Relaxed structures: β-In0.5Ga1.5O3/β-Al0.5In0.5GaO3 on β-In0.25Ga1.75O3(001)

Each layer is strained to the substrate's lattice, and an alloy is one ordered cell. In a superlattice, the layers' middles were held while the interfaces relaxed.

A superlattice of the two layers (Al5Ga25In10O60), relaxed in r2SCAN:
100
Lattice="12.436 0 0 0 3.086 0 5.8524 0 28.9938" pbc="T T T"
O 1.754 0 0.634
O 8.233 1.543 0.566
Ga 4.732 1.543 1.126
Ga 11.091 0 1.217
O 5.694 0 1.467
O 12.067 1.543 1.453
Al 1.449 1.543 1.731
In 7.812 0 1.894
O 3.321 1.543 2.326
O 9.864 0 2.646
O 1.253 0 3.12
O 7.802 1.543 3.43
In 3.309 0 3.855
Al 9.674 1.543 4.037
O 5.421 0 4.288
O 11.495 1.543 4.298
Ga 12.469 0 4.561
Ga 6.383 1.543 4.62
O 9.379 0 5.14
O 2.881 1.543 5.182
O 6.924 1.543 6.337
O 12.863 0 6.379
Ga 3.423 1.543 6.899
Ga 9.773 0 6.958
O 4.386 0 7.233
O 10.746 1.543 7.217
Al 12.563 1.543 7.482
In 6.502 0 7.665
O 2.001 1.543 8.083
O 8.554 0 8.403
O 12.373 0 8.876
O 6.489 1.543 9.195
In 1.989 0 9.614
Al 8.364 1.543 9.796
O 4.105 0 10.046
O 10.181 1.543 10.062
Ga 11.156 0 10.323
Ga 5.067 1.543 10.379
O 8.068 0 10.898
O 13.993 1.543 10.94
O 11.55 0 12.144
O 5.603 1.543 12.095
Ga 8.468 0 12.71
Ga 14.527 1.543 12.662
O 3.049 0 12.994
O 9.436 1.543 12.987
Al 11.257 1.543 13.251
In 5.162 0 13.42
O 13.12 1.543 13.863
O 7.229 0 14.132
O 11.071 0 14.642
O 5.097 1.543 14.934
In 13.112 0 15.401
Ga 7.041 1.543 15.567
O 15.207 0 15.851
O 8.924 1.543 15.868
Ga 9.889 0 16.107
Ga 3.735 1.543 16.18
O 6.687 0 16.718
O 12.676 1.543 16.736
O 10.299 0 17.921
O 4.289 1.543 17.896
Ga 7.102 0 18.524
Ga 13.224 1.543 18.459
O 14.186 0 18.784
O 8.061 1.543 18.779
Ga 9.949 1.543 19.078
In 16.279 0 19.228
O 11.879 1.543 19.723
O 5.896 0 19.965
O 9.764 0 20.509
O 16.217 1.543 20.751
In 11.817 0 21.246
Ga 5.711 1.543 21.396
O 13.91 0 21.689
O 7.598 1.543 21.694
Ga 8.559 0 21.951
Ga 14.87 1.543 22.014
O 5.366 0 22.552
O 11.363 1.543 22.577
O 15.414 1.543 23.735
O 8.976 0 23.759
Ga 11.908 1.543 24.298
Ga 5.782 0 24.36
O 12.869 0 24.624
O 6.742 1.543 24.612
Ga 8.625 1.543 24.916
In 14.965 0 25.067
O 10.558 1.543 25.555
O 17.015 0 25.805
O 8.441 0 26.35
O 14.904 1.543 26.592
In 10.494 0 27.072
Ga 16.837 1.543 27.243
O 12.584 0 27.52
O 6.288 1.543 27.525
Ga 7.244 0 27.808
Ga 13.545 1.543 27.838
O 16.498 0 28.404
O 10.037 1.543 28.402
